Relaxed structures from a DFT study of S substituting for Al at the (211) twin boundary in θ-CuAl2

They can include metastable forms and reference structures, such as a clean host or a free molecule. Learned potentials proposed many of the starting structures, and made any amorphous part.

A periodic cell (Al95Cu48S), relaxed in r2SCAN with the first 24 atoms held:
144
Lattice="6.8402 -4.8015 0 1.689 9.603 0 0 0 28.1067" pbc="T T T"
Cu 1.464 2.077 0.713
Cu 2.308 6.878 0.713
Al 4.456 -0.753 1.02
Al 5.3 4.048 1.02
Al 5.98 -3.622 1.318
Al 6.825 1.18 1.318
Al 1.536 -0.371 1.495
Al 2.381 4.43 1.495
Al 3.8 1.877 1.702
Al 4.644 6.678 1.702
Cu 6.787 -1.255 1.821
Cu 7.631 3.546 1.821
Cu 1.587 2.341 26.371
Cu 2.431 7.142 26.371
Al 5.429 0.671 26.752
Al 6.273 5.473 26.752
Al 0.71 0.084 27.033
Al 1.554 4.885 27.033
Al 2.979 -1.721 27.088
Al 3.823 3.08 27.088
Al 6.177 -1.979 27.387
Al 7.022 2.823 27.387
Cu 3.087 0.707 27.653
Cu 3.932 5.509 27.653
Cu 5.323 0.302 3.051
Cu 6.169 5.102 3.051
Al 1.456 2.062 3.262
Al 2.3 6.861 3.261
Al 5.31 -2.182 3.704
Al 3.005 -0.563 3.671
Al 6.152 2.619 3.7
Al 3.851 4.243 3.672
Al 7.634 -0.079 3.999
Al 8.48 4.722 3.995
Cu 3.803 1.771 4.232
Cu 4.648 6.57 4.234
Cu 2.299 3.233 5.398
Cu 3.135 8.029 5.394
Al 5.306 0.242 5.599
Al 6.149 5.043 5.603
Al 6.8 -2.407 5.919
Al 7.638 2.389 5.915
Al 2.297 0.766 6.031
Al 3.158 5.569 6.052
Al 3.809 -1.881 6.33
Al 4.656 2.932 6.337
Cu 7.647 -0.077 6.546
Cu 8.492 4.716 6.547
Cu 5.314 -3.411 7.719
Cu 6.144 1.394 7.719
Al 2.293 3.192 7.942
Al 3.14 7.985 7.954
Al 3.813 0.507 8.216
Al 6.126 -1.079 8.317
Al 6.989 3.717 8.333
Al 4.664 5.346 8.268
Al 0.826 1.047 8.687
Al 1.641 5.855 8.684
Cu 3.796 -1.931 8.872
Cu 4.652 2.876 8.887
Cu 2.311 -0.489 10.103
Cu 3.165 4.349 10.067
Al 5.331 -3.411 10.249
Al 6.126 1.341 10.272
Al 3.094 1.848 10.514
Al 0.772 3.483 10.507
Al 1.667 8.266 10.553
Al 4.047 6.648 10.713
Al 4.634 -0.768 11.03
Al 5.556 4.093 10.973
Cu 1.628 5.765 11.244
Cu 0.814 0.969 11.276
Cu 6.158 -2.275 12.306
Cu 6.98 2.573 12.29
Al 3.343 4.451 12.572
Al 2.258 -0.816 12.666
S 2.764 2.187 12.858
Al 7.008 -0.066 13.007
Al 5.642 6.544 13.034
Al 8.014 4.839 13.139
Al 4.981 1.73 13.322
Al 2.283 6.748 13.386
Cu 4.589 -0.699 13.624
Cu 5.57 4.171 13.62
Cu 6.186 -2.176 14.75
Cu 7.044 2.638 14.788
Al 3.181 0.793 15.12
Al 4.086 5.543 15.091
Al 2.528 8.339 15.447
Al 1.57 3.463 15.506
Al 6.081 0.292 15.586
Al 6.967 5.108 15.617
Al 3.879 -1.894 15.781
Al 4.741 2.928 15.826
Cu 0.829 1.147 15.942
Cu 1.708 5.945 15.877
Cu 3.183 4.456 17.123
Cu 2.343 -0.36 17.153
Al 6.203 -2.135 17.346
Al 7.062 2.672 17.35
Al 4.656 0.525 17.768
Al 2.359 2.114 17.814
Al 5.496 5.331 17.78
Al 3.196 6.924 17.797
Al 0.021 0.008 18.108
Al 0.871 4.813 18.086
Cu 3.872 -1.812 18.329
Cu 4.706 3.002 18.331
Cu 5.386 -3.261 19.5
Cu 6.231 1.539 19.479
Al 2.379 -0.265 19.698
Al 3.221 4.548 19.683
Al 0.883 2.394 20.027
Al 1.727 7.199 20.02
Al 5.376 -0.789 20.127
Al 6.22 4.007 20.135
Al 3.877 1.859 20.435
Al 4.72 6.654 20.44
Cu 0.885 4.869 20.64
Cu 0.039 0.071 20.651
Cu 2.393 3.413 21.809
Cu 3.235 8.211 21.809
Al 5.397 -3.17 22.042
Al 6.244 1.633 22.028
Al 3.897 -0.523 22.366
Al 1.566 1.084 22.428
Al 4.742 4.279 22.371
Al 2.408 5.885 22.425
Al 6.886 -1.035 22.775
Al 7.725 3.762 22.776
Cu 3.904 1.951 22.974
Cu 4.747 6.752 22.977
Cu 5.394 0.516 24.174
Cu 6.238 5.316 24.182
Al 2.411 3.489 24.33
Al 3.257 8.295 24.331
Al 6.889 -3.401 24.615
Al 7.733 1.4 24.618
Al 4.523 -1.809 24.822
Al 5.367 2.991 24.823
Al 3.067 0.791 25.099
Al 3.905 5.592 25.096
Cu 6.904 -0.918 25.316
Cu 7.749 3.882 25.317

A periodic cell (Al95Cu48S), relaxed in r2SCAN with the first 24 atoms held:
144
Lattice="6.8402 -4.8015 0 1.689 9.603 0 0 0 28.1067" pbc="T T T"
Cu 1.464 2.077 0.713
Cu 2.308 6.878 0.713
Al 4.456 -0.753 1.02
Al 5.3 4.048 1.02
Al 5.98 -3.622 1.318
Al 6.825 1.18 1.318
Al 1.536 -0.371 1.495
Al 2.381 4.43 1.495
Al 3.8 1.877 1.702
Al 4.644 6.678 1.702
Cu 6.787 -1.255 1.821
Cu 7.631 3.546 1.821
Cu 1.587 2.341 26.371
Cu 2.431 7.142 26.371
Al 5.429 0.671 26.752
Al 6.273 5.473 26.752
Al 0.71 0.084 27.033
Al 1.554 4.885 27.033
Al 2.979 -1.721 27.088
Al 3.823 3.08 27.088
Al 6.177 -1.979 27.387
Al 7.022 2.823 27.387
Cu 3.087 0.707 27.653
Cu 3.932 5.509 27.653
Cu 5.316 0.293 3.054
Cu 6.158 5.094 3.052
Al 1.444 2.047 3.258
Al 2.288 6.849 3.26
Al 5.295 -2.192 3.701
Al 2.992 -0.577 3.676
Al 6.14 2.611 3.703
Al 3.836 4.224 3.677
Al 7.621 -0.091 4.002
Al 8.462 4.712 4.004
Cu 3.788 1.753 4.233
Cu 4.631 6.556 4.234
Cu 2.265 3.21 5.392
Cu 3.111 8.012 5.392
Al 5.272 0.219 5.605
Al 6.112 5.017 5.601
Al 6.768 -2.44 5.925
Al 7.615 2.361 5.928
Al 2.273 0.745 6.043
Al 3.115 5.544 6.042
Al 3.773 -1.898 6.339
Al 4.616 2.903 6.342
Cu 7.607 -0.115 6.551
Cu 8.448 4.687 6.55
Cu 5.256 -3.444 7.719
Cu 6.105 1.358 7.724
Al 2.251 3.142 7.946
Al 3.085 7.935 7.941
Al 6.086 -1.117 8.341
Al 3.753 0.501 8.27
Al 6.928 3.685 8.338
Al 4.59 5.3 8.27
Al 0.761 1.013 8.67
Al 1.608 5.81 8.69
Cu 3.744 -1.975 8.879
Cu 4.59 2.838 8.884
Cu 2.242 -0.524 10.063
Cu 3.092 4.276 10.093
Al 6.083 1.316 10.25
Al 5.243 -3.486 10.254
Al 0.757 3.4 10.544
Al 1.598 8.202 10.534
Al 3.093 1.803 10.702
Al 3.941 6.6 10.693
Al 4.571 -0.8 10.994
Al 5.427 4.012 11.017
Cu 0.733 0.925 11.219
Cu 1.583 5.714 11.254
Cu 6.064 -2.331 12.329
Cu 6.91 2.474 12.311
Al 2.21 -0.646 12.625
Al 3.076 4.146 12.681
Al 6.794 -0.012 12.858
Al 4.613 1.701 12.924
Al 7.795 4.724 12.94
Al 5.487 6.459 12.937
Al 1.467 1.963 13.32
Al 2.385 6.819 13.285
Cu 4.488 -0.804 13.524
Cu 5.452 4.043 13.592
Cu 6.194 -2.119 14.795
Cu 7.189 2.824 14.783
Al 3.272 0.736 15.029
Al 4.107 5.524 15.055
S 6.875 0.222 15.168
Al 1.913 3.582 15.329
Al 2.661 8.47 15.337
Al 7.072 5.2 15.569
Al 3.892 -1.918 15.743
Al 4.797 2.908 15.75
Cu 0.972 1.289 15.898
Cu 1.873 6.155 15.969
Cu 2.456 -0.256 17.122
Cu 3.286 4.516 17.147
Al 6.307 -2.072 17.386
Al 7.18 2.836 17.371
Al 4.798 0.573 17.706
Al 5.6 5.387 17.749
Al 2.415 2.224 17.794
Al 3.309 7.026 17.793
Al 0.143 0.126 18.108
Al 0.985 4.85 18.146
Cu 3.967 -1.73 18.299
Cu 4.799 3.029 18.284
Cu 5.441 -3.207 19.5
Cu 6.314 1.587 19.455
Al 2.458 -0.211 19.69
Al 3.309 4.579 19.707
Al 0.945 2.449 20.025
Al 1.809 7.252 20.007
Al 5.454 -0.74 20.141
Al 6.298 4.057 20.109
Al 3.95 1.901 20.416
Al 4.785 6.717 20.419
Cu 0.107 0.12 20.655
Cu 0.955 4.932 20.664
Cu 2.449 3.442 21.814
Cu 3.291 8.252 21.81
Al 5.444 -3.127 22.037
Al 6.291 1.667 22.032
Al 4.79 4.297 22.345
Al 3.946 -0.497 22.358
Al 1.611 1.125 22.428
Al 2.454 5.923 22.431
Al 6.934 -0.996 22.771
Al 7.771 3.8 22.768
Cu 3.949 1.967 22.969
Cu 4.782 6.775 22.969
Cu 5.42 0.533 24.182
Cu 6.258 5.336 24.168
Al 2.441 3.493 24.337
Al 3.278 8.298 24.341
Al 6.909 -3.394 24.606
Al 7.755 1.412 24.61
Al 4.544 -1.796 24.824
Al 5.386 3.01 24.821
Al 3.084 0.803 25.096
Al 3.924 5.608 25.091
Cu 6.92 -0.911 25.313
Cu 7.761 3.895 25.312

A periodic cell (Al95Cu48S), relaxed in r2SCAN with the first 24 atoms held:
144
Lattice="6.8402 -4.8015 0 1.689 9.603 0 0 0 28.1067" pbc="T T T"
Cu 1.464 2.077 0.713
Cu 2.308 6.878 0.713
Al 4.456 -0.753 1.02
Al 5.3 4.048 1.02
Al 5.98 -3.622 1.318
Al 6.825 1.18 1.318
Al 1.536 -0.371 1.495
Al 2.381 4.43 1.495
Al 3.8 1.877 1.702
Al 4.644 6.678 1.702
Cu 6.787 -1.255 1.821
Cu 7.631 3.546 1.821
Cu 1.587 2.341 26.371
Cu 2.431 7.142 26.371
Al 5.429 0.671 26.752
Al 6.273 5.473 26.752
Al 0.71 0.084 27.033
Al 1.554 4.885 27.033
Al 2.979 -1.721 27.088
Al 3.823 3.08 27.088
Al 6.177 -1.979 27.387
Al 7.022 2.823 27.387
Cu 3.087 0.707 27.653
Cu 3.932 5.509 27.653
Cu 5.328 0.309 3.054
Cu 6.172 5.111 3.055
Al 1.463 2.073 3.264
Al 2.308 6.876 3.266
Al 5.315 -2.171 3.705
Al 3.01 -0.542 3.672
Al 6.158 2.628 3.704
Al 3.854 4.261 3.672
Al 7.639 -0.065 3.997
Al 8.482 4.734 3.996
Cu 3.81 1.789 4.232
Cu 4.656 6.592 4.236
Cu 2.305 3.257 5.394
Cu 3.148 8.063 5.397
Al 5.312 0.273 5.608
Al 6.155 5.074 5.615
Al 6.812 -2.37 5.926
Al 7.66 2.428 5.92
Al 3.164 5.596 6.049
Al 2.324 0.796 6.057
Al 3.816 -1.843 6.336
Al 4.657 2.955 6.337
Cu 7.658 -0.048 6.548
Cu 8.504 4.763 6.546
Cu 5.326 -3.361 7.724
Cu 6.16 1.44 7.708
Al 2.317 3.225 7.948
Al 3.162 8.045 7.95
Al 6.149 -1.029 8.349
Al 3.821 0.597 8.287
Al 6.999 3.769 8.335
Al 4.665 5.391 8.267
Al 1.676 5.904 8.647
Al 0.831 1.103 8.694
Cu 3.807 -1.879 8.877
Cu 4.659 2.92 8.888
Cu 2.332 -0.402 10.092
Cu 3.179 4.369 10.089
Al 6.156 1.397 10.239
Al 5.34 -3.379 10.251
Al 0.82 3.523 10.534
Al 1.685 8.362 10.539
Al 4.055 6.727 10.701
Al 3.232 1.906 10.79
Al 4.664 -0.708 11.008
Al 5.583 4.096 10.964
Cu 1.668 5.877 11.155
Cu 0.865 1.086 11.288
Cu 6.117 -2.235 12.312
Cu 6.989 2.573 12.293
Al 3.384 4.534 12.539
Al 2.376 -0.481 12.641
Al 6.902 0.122 12.857
Al 7.846 4.844 13.01
Al 5.523 6.566 13.036
Al 4.696 1.796 13.101
Al 2.468 7.04 13.18
Cu 4.651 -0.704 13.639
Al 1.368 1.884 13.603
Cu 5.522 4.118 13.642
S 1.801 4.069 14.178
Cu 7.009 2.495 14.749
Cu 5.994 -2.419 14.765
Al 3.188 0.7 15.143
Al 4.096 5.554 15.165
Al 2.459 8.181 15.511
Al 5.993 0.231 15.586
Al 6.935 4.92 15.639
Al 3.827 -1.897 15.811
Al 4.694 2.89 15.781
Cu 0.783 1.021 15.905
Cu 1.66 5.799 15.929
Cu 2.296 -0.423 17.164
Cu 3.211 4.409 17.183
Al 6.175 -2.225 17.299
Al 7.018 2.549 17.315
Al 2.294 2.116 17.681
Al 4.606 0.468 17.812
Al 5.501 5.278 17.803
Al 3.187 6.837 17.829
Al 0.862 4.699 18.085
Al 1.673 9.509 18.108
Cu 3.854 -1.857 18.347
Cu 4.695 2.935 18.334
Cu 5.384 -3.31 19.485
Cu 6.226 1.476 19.469
Al 2.365 -0.3 19.692
Al 3.233 4.5 19.709
Al 0.9 2.337 19.987
Al 1.709 7.146 20.029
Al 5.385 -0.854 20.134
Al 6.212 3.949 20.142
Al 3.868 1.806 20.432
Al 4.724 6.622 20.457
Cu 0.032 0.026 20.647
Cu 0.878 4.816 20.637
Cu 2.385 3.366 21.803
Cu 3.224 8.173 21.811
Al 5.393 -3.199 22.03
Al 6.236 1.589 22.019
Al 3.887 -0.55 22.366
Al 1.554 1.048 22.425
Al 4.727 4.254 22.366
Al 2.399 5.843 22.427
Al 6.878 -1.064 22.774
Al 7.711 3.726 22.77
Cu 3.899 1.918 22.973
Cu 4.742 6.728 22.984
Cu 5.39 0.498 24.178
Cu 6.231 5.296 24.176
Al 2.41 3.475 24.321
Al 3.255 8.276 24.327
Al 6.882 -3.412 24.617
Al 7.732 1.385 24.617
Al 4.518 -1.827 24.821
Al 5.361 2.974 24.82
Al 3.062 0.777 25.103
Al 3.903 5.573 25.102
Cu 6.9 -0.929 25.314
Cu 7.747 3.873 25.311

A periodic cell (Al95Cu48S), relaxed in r2SCAN with the first 24 atoms held:
144
Lattice="6.8402 -4.8015 0 1.689 9.603 0 0 0 28.1067" pbc="T T T"
Cu 1.464 2.077 0.713
Cu 2.308 6.878 0.713
Al 4.456 -0.753 1.02
Al 5.3 4.048 1.02
Al 5.98 -3.622 1.318
Al 6.825 1.18 1.318
Al 1.536 -0.371 1.495
Al 2.381 4.43 1.495
Al 3.8 1.877 1.702
Al 4.644 6.678 1.702
Cu 6.787 -1.255 1.821
Cu 7.631 3.546 1.821
Cu 1.587 2.341 26.371
Cu 2.431 7.142 26.371
Al 5.429 0.671 26.752
Al 6.273 5.473 26.752
Al 0.71 0.084 27.033
Al 1.554 4.885 27.033
Al 2.979 -1.721 27.088
Al 3.823 3.08 27.088
Al 6.177 -1.979 27.387
Al 7.022 2.823 27.387
Cu 3.087 0.707 27.653
Cu 3.932 5.509 27.653
Cu 5.326 0.293 3.054
Cu 6.172 5.094 3.053
Al 1.456 2.049 3.261
Al 2.302 6.851 3.262
Al 5.312 -2.192 3.706
Al 3.006 -0.575 3.67
Al 6.158 2.609 3.708
Al 3.852 4.225 3.672
Al 7.637 -0.095 4.001
Al 8.484 4.709 4.002
Cu 3.809 1.753 4.239
Cu 4.652 6.554 4.233
Cu 2.3 3.209 5.396
Cu 3.149 8.016 5.396
Al 5.303 0.214 5.606
Al 6.151 5.022 5.604
Al 6.806 -2.439 5.927
Al 7.654 2.364 5.921
Al 3.158 5.548 6.048
Al 2.317 0.743 6.058
Al 3.819 -1.907 6.342
Al 4.658 2.905 6.339
Cu 7.649 -0.115 6.547
Cu 8.494 4.69 6.552
Cu 5.315 -3.443 7.729
Cu 6.156 1.361 7.714
Al 2.294 3.137 7.947
Al 3.15 7.942 7.937
Al 6.152 -1.122 8.345
Al 3.821 0.492 8.287
Al 6.983 3.687 8.343
Al 4.654 5.306 8.267
Al 0.815 1.008 8.698
Al 1.663 5.815 8.671
Cu 3.81 -1.975 8.895
Cu 4.643 2.837 8.88
Cu 2.298 -0.545 10.06
Cu 3.15 4.295 10.069
Al 6.157 1.314 10.235
Al 5.317 -3.485 10.276
Al 1.655 8.216 10.54
Al 0.802 3.41 10.556
Al 3.133 1.82 10.675
Al 4.043 6.571 10.733
Al 4.632 -0.775 11.032
Al 5.502 4.01 10.989
Cu 1.642 5.719 11.233
Cu 0.842 0.905 11.287
Cu 6.13 -2.334 12.315
Cu 6.998 2.495 12.308
Al 2.212 -0.874 12.577
Al 3.129 4.16 12.639
Al 4.766 1.742 12.757
Al 6.972 -0.059 12.979
Al 5.593 6.509 13.042
Al 7.916 4.733 13.051
Al 1.561 2.038 13.335
Al 2.314 6.691 13.388
Cu 4.57 -0.715 13.595
Cu 5.478 4.077 13.583
S 3.437 1.102 14.557
Cu 6.203 -2.081 14.775
Cu 7.045 2.681 14.789
Al 4.065 5.459 15.053
Al 1.641 3.627 15.445
Al 2.559 8.395 15.398
Al 6.229 0.346 15.643
Al 6.979 5.148 15.573
Al 4.714 2.829 15.75
Al 3.84 -1.932 15.774
Cu 0.831 1.232 15.942
Cu 1.776 6.059 15.921
Cu 2.352 -0.297 17.127
Cu 3.212 4.464 17.12
Al 6.21 -2.056 17.347
Al 7.091 2.749 17.345
Al 4.677 0.554 17.775
Al 2.347 2.157 17.805
Al 5.514 5.368 17.756
Al 3.21 6.977 17.81
Al 0.054 0.088 18.105
Al 0.907 4.878 18.099
Cu 3.866 -1.762 18.302
Cu 4.727 3.022 18.291
Cu 5.378 -3.216 19.483
Cu 6.24 1.586 19.479
Al 2.373 -0.234 19.68
Al 3.232 4.566 19.671
Al 0.882 2.439 20.019
Al 1.726 7.244 20.023
Al 5.383 -0.752 20.13
Al 6.223 4.052 20.125
Al 3.879 1.889 20.415
Al 4.714 6.692 20.422
Cu 0.894 4.913 20.643
Cu 0.038 0.118 20.651
Cu 2.398 3.442 21.8
Cu 3.234 8.243 21.802
Al 5.391 -3.132 22.033
Al 6.246 1.664 22.029
Al 3.897 -0.503 22.36
Al 1.562 1.119 22.421
Al 4.747 4.302 22.366
Al 2.405 5.913 22.431
Al 6.891 -1.005 22.77
Al 7.728 3.799 22.771
Cu 3.905 1.969 22.962
Cu 4.742 6.771 22.969
Cu 5.392 0.532 24.171
Cu 6.236 5.336 24.179
Al 2.409 3.497 24.326
Al 3.253 8.304 24.33
Al 6.888 -3.39 24.615
Al 7.729 1.411 24.616
Al 4.52 -1.794 24.819
Al 5.365 3.006 24.818
Al 3.066 0.801 25.092
Al 3.906 5.604 25.09
Cu 6.902 -0.908 25.317
Cu 7.748 3.892 25.315

A periodic cell (Al95Cu48S), relaxed in r2SCAN with the first 24 atoms held:
144
Lattice="6.8402 -4.8015 0 1.689 9.603 0 0 0 28.1067" pbc="T T T"
Cu 1.464 2.077 0.713
Cu 2.308 6.878 0.713
Al 4.456 -0.753 1.02
Al 5.3 4.048 1.02
Al 5.98 -3.622 1.318
Al 6.825 1.18 1.318
Al 1.536 -0.371 1.495
Al 2.381 4.43 1.495
Al 3.8 1.877 1.702
Al 4.644 6.678 1.702
Cu 6.787 -1.255 1.821
Cu 7.631 3.546 1.821
Cu 1.587 2.341 26.371
Cu 2.431 7.142 26.371
Al 5.429 0.671 26.752
Al 6.273 5.473 26.752
Al 0.71 0.084 27.033
Al 1.554 4.885 27.033
Al 2.979 -1.721 27.088
Al 3.823 3.08 27.088
Al 6.177 -1.979 27.387
Al 7.022 2.823 27.387
Cu 3.087 0.707 27.653
Cu 3.932 5.509 27.653
Cu 5.325 0.283 3.056
Cu 6.165 5.086 3.056
Al 1.452 2.04 3.258
Al 2.295 6.843 3.259
Al 5.307 -2.202 3.709
Al 3.003 -0.594 3.67
Al 6.149 2.601 3.699
Al 3.845 4.208 3.671
Al 7.636 -0.108 4.007
Al 8.473 4.699 4.002
Cu 3.802 1.737 4.234
Cu 4.642 6.536 4.238
Cu 2.289 3.185 5.394
Cu 3.132 7.993 5.393
Al 5.289 0.191 5.602
Al 6.133 4.995 5.606
Al 6.796 -2.466 5.925
Al 7.636 2.335 5.915
Al 2.299 0.719 6.044
Al 3.15 5.52 6.049
Al 3.8 -1.921 6.34
Al 4.635 2.878 6.353
Cu 8.472 4.662 6.547
Cu 7.641 -0.146 6.56
Cu 5.292 -3.472 7.726
Cu 6.132 1.323 7.697
Al 3.126 7.931 7.937
Al 2.279 3.104 7.955
Al 6.124 -1.154 8.343
Al 3.76 0.464 8.256
Al 6.968 3.656 8.332
Al 4.635 5.242 8.29
Al 0.791 0.973 8.688
Al 1.724 5.761 8.654
Cu 3.764 -2.018 8.871
Cu 4.628 2.78 8.906
Cu 2.271 -0.586 10.092
Al 6.3 1.365 10.126
Cu 3.131 4.217 10.133
Al 5.318 -3.593 10.24
Al 3.033 1.777 10.631
Al 0.762 3.377 10.575
Al 1.602 8.126 10.56
Al 3.971 6.55 10.749
Al 4.547 -1.095 10.999
Al 5.458 4.047 11.041
Cu 0.779 0.831 11.283
Cu 1.613 5.685 11.278
S 4.848 1.034 11.992
Cu 6.112 -2.395 12.344
Cu 6.806 2.379 12.382
Al 2.179 -0.753 12.736
Al 3.128 4.133 12.72
Al 7.761 4.649 12.956
Al 5.539 6.549 13.027
Al 7.235 -0.256 13.141
Al 1.475 1.935 13.379
Al 2.267 6.748 13.381
Cu 4.589 -0.664 13.584
Cu 5.426 4.145 13.624
Cu 6.245 -1.97 14.79
Cu 7.088 2.812 14.799
Al 3.257 0.839 15.057
Al 4.095 5.614 15.104
Al 1.76 3.627 15.448
Al 2.563 8.481 15.38
Al 6.16 0.492 15.535
Al 7.016 5.263 15.54
Al 3.895 -1.798 15.76
Al 4.753 2.973 15.768
Cu 0.9 1.31 15.915
Cu 1.774 6.11 15.907
Cu 2.386 -0.238 17.121
Cu 3.233 4.571 17.154
Al 6.248 -1.979 17.335
Al 7.096 2.807 17.346
Al 4.713 0.624 17.743
Al 5.561 5.424 17.736
Al 2.405 2.229 17.791
Al 3.239 7.057 17.785
Al 0.071 0.143 18.076
Al 0.912 4.944 18.08
Cu 3.901 -1.706 18.311
Cu 4.75 3.096 18.313
Cu 5.418 -3.16 19.473
Cu 6.263 1.636 19.481
Al 2.403 -0.178 19.677
Al 3.256 4.624 19.695
Al 0.914 2.482 20.007
Al 1.755 7.283 20.009
Al 5.406 -0.697 20.119
Al 6.248 4.104 20.121
Al 3.909 1.942 20.424
Al 4.752 6.748 20.422
Cu 0.064 0.155 20.633
Cu 0.915 4.955 20.639
Cu 2.412 3.478 21.806
Cu 3.257 8.284 21.803
Al 5.417 -3.106 22.031
Al 6.263 1.697 22.034
Al 3.913 -0.472 22.362
Al 1.58 1.153 22.418
Al 4.758 4.328 22.359
Al 2.424 5.957 22.419
Al 6.906 -0.976 22.764
Al 7.75 3.827 22.763
Cu 3.919 1.997 22.971
Cu 4.764 6.799 22.966
Cu 5.407 0.551 24.173
Cu 6.247 5.353 24.173
Al 2.416 3.512 24.334
Al 3.259 8.312 24.334
Al 6.896 -3.382 24.609
Al 7.743 1.419 24.612
Al 4.531 -1.778 24.82
Al 5.375 3.023 24.823
Al 3.074 0.811 25.09
Al 3.916 5.617 25.089
Cu 6.908 -0.903 25.314
Cu 7.752 3.9 25.315

A periodic cell (Al95Cu48S), relaxed in r2SCAN with the first 24 atoms held:
144
Lattice="6.8402 -4.8015 0 1.689 9.603 0 0 0 28.1067" pbc="T T T"
Cu 1.464 2.077 0.713
Cu 2.308 6.878 0.713
Al 4.456 -0.753 1.02
Al 5.3 4.048 1.02
Al 5.98 -3.622 1.318
Al 6.825 1.18 1.318
Al 1.536 -0.371 1.495
Al 2.381 4.43 1.495
Al 3.8 1.877 1.702
Al 4.644 6.678 1.702
Cu 6.787 -1.255 1.821
Cu 7.631 3.546 1.821
Cu 1.587 2.341 26.371
Cu 2.431 7.142 26.371
Al 5.429 0.671 26.752
Al 6.273 5.473 26.752
Al 0.71 0.084 27.033
Al 1.554 4.885 27.033
Al 2.979 -1.721 27.088
Al 3.823 3.08 27.088
Al 6.177 -1.979 27.387
Al 7.022 2.823 27.387
Cu 3.087 0.707 27.653
Cu 3.932 5.509 27.653
Cu 5.332 0.296 3.051
Cu 6.179 5.093 3.055
Al 1.461 2.054 3.263
Al 2.306 6.855 3.266
Al 5.321 -2.189 3.703
Al 3.015 -0.575 3.668
Al 6.162 2.609 3.705
Al 3.857 4.23 3.67
Al 7.646 -0.094 4
Al 8.494 4.71 4
Cu 3.813 1.755 4.235
Cu 4.662 6.557 4.229
Cu 2.318 3.212 5.402
Cu 3.161 8.014 5.397
Al 5.323 0.221 5.6
Al 6.168 5.033 5.604
Al 6.82 -2.433 5.917
Al 7.669 2.365 5.906
Al 2.338 0.74 6.058
Al 3.185 5.551 6.054
Al 3.833 -1.897 6.342
Al 4.682 2.904 6.331
Cu 0.833 4.693 6.545
Cu 1.674 9.494 6.548
Cu 5.337 -3.431 7.714
Cu 6.179 1.364 7.706
Al 2.328 3.147 7.947
Al 3.174 7.955 7.955
Al 6.163 -1.11 8.331
Al 3.841 0.499 8.274
Al 7.006 3.696 8.318
Al 4.686 5.322 8.268
Al 0.845 1 8.681
Al 1.675 5.824 8.675
Cu 3.839 -1.968 8.905
Cu 4.677 2.85 8.861
Cu 2.342 -0.522 10.102
Cu 3.193 4.303 10.073
Al 6.148 1.331 10.238
Al 5.387 -3.449 10.27
Al 0.847 3.403 10.494
Al 1.689 8.231 10.519
Al 3.225 1.808 10.665
Al 4.098 6.607 10.758
Al 4.678 -0.803 11.031
Al 5.545 4.045 10.972
Cu 0.853 0.919 11.248
Cu 1.668 5.735 11.214
Cu 6.997 2.549 12.265
Cu 6.263 -2.303 12.375
Al 3.211 4.199 12.574
Al 2.245 -0.832 12.653
Al 6.83 0.082 12.805
Al 4.742 1.784 12.965
Al 7.945 4.731 13.051
Al 5.697 6.542 13.092
Al 2.287 6.682 13.369
Cu 4.555 -0.642 13.601
S 1.872 2.544 13.609
Cu 5.465 4.119 13.582
Cu 7.036 2.668 14.743
Cu 6.028 -2.162 14.833
Al 3.103 0.841 15.019
Al 4.046 5.53 15.065
Al 2.515 8.382 15.373
Al 6.068 0.359 15.489
Al 1.449 3.543 15.633
Al 6.902 5.096 15.563
Al 3.775 -1.863 15.778
Al 4.72 2.916 15.768
Cu 1.692 5.993 15.875
Cu 0.7 1.158 16.052
Cu 2.31 -0.298 17.112
Cu 3.169 4.477 17.112
Al 7.023 2.684 17.32
Al 6.152 -2.057 17.382
Al 4.658 0.554 17.724
Al 2.349 2.145 17.782
Al 5.469 5.363 17.764
Al 3.164 6.966 17.768
Al 7.691 0.075 18.11
Al 8.5 4.801 18.142
Cu 3.824 -1.766 18.314
Cu 4.69 3.023 18.315
Cu 5.347 -3.227 19.493
Cu 6.201 1.577 19.489
Al 2.347 -0.231 19.685
Al 3.202 4.569 19.669
Al 0.854 2.427 20.001
Al 1.706 7.232 20.004
Al 5.342 -0.753 20.118
Al 6.192 4.043 20.124
Al 3.851 1.879 20.426
Al 4.691 6.685 20.435
Cu 7.701 0.102 20.645
Cu 6.854 -4.699 20.656
Cu 2.374 3.436 21.794
Cu 3.212 8.23 21.811
Al 5.375 -3.142 22.038
Al 6.221 1.657 22.036
Al 3.873 -0.504 22.368
Al 1.545 1.107 22.421
Al 4.724 4.297 22.373
Al 2.39 5.906 22.422
Al 6.872 -1.014 22.773
Al 7.709 3.785 22.774
Cu 3.883 1.967 22.971
Cu 4.73 6.767 22.98
Cu 5.381 0.529 24.177
Cu 6.23 5.33 24.179
Al 2.398 3.499 24.326
Al 3.244 8.306 24.332
Al 6.883 -3.395 24.619
Al 7.718 1.408 24.619
Al 4.516 -1.798 24.818
Al 5.356 3.003 24.817
Al 3.059 0.8 25.097
Al 3.904 5.595 25.097
Cu 6.897 -0.913 25.317
Cu 7.742 3.888 25.319
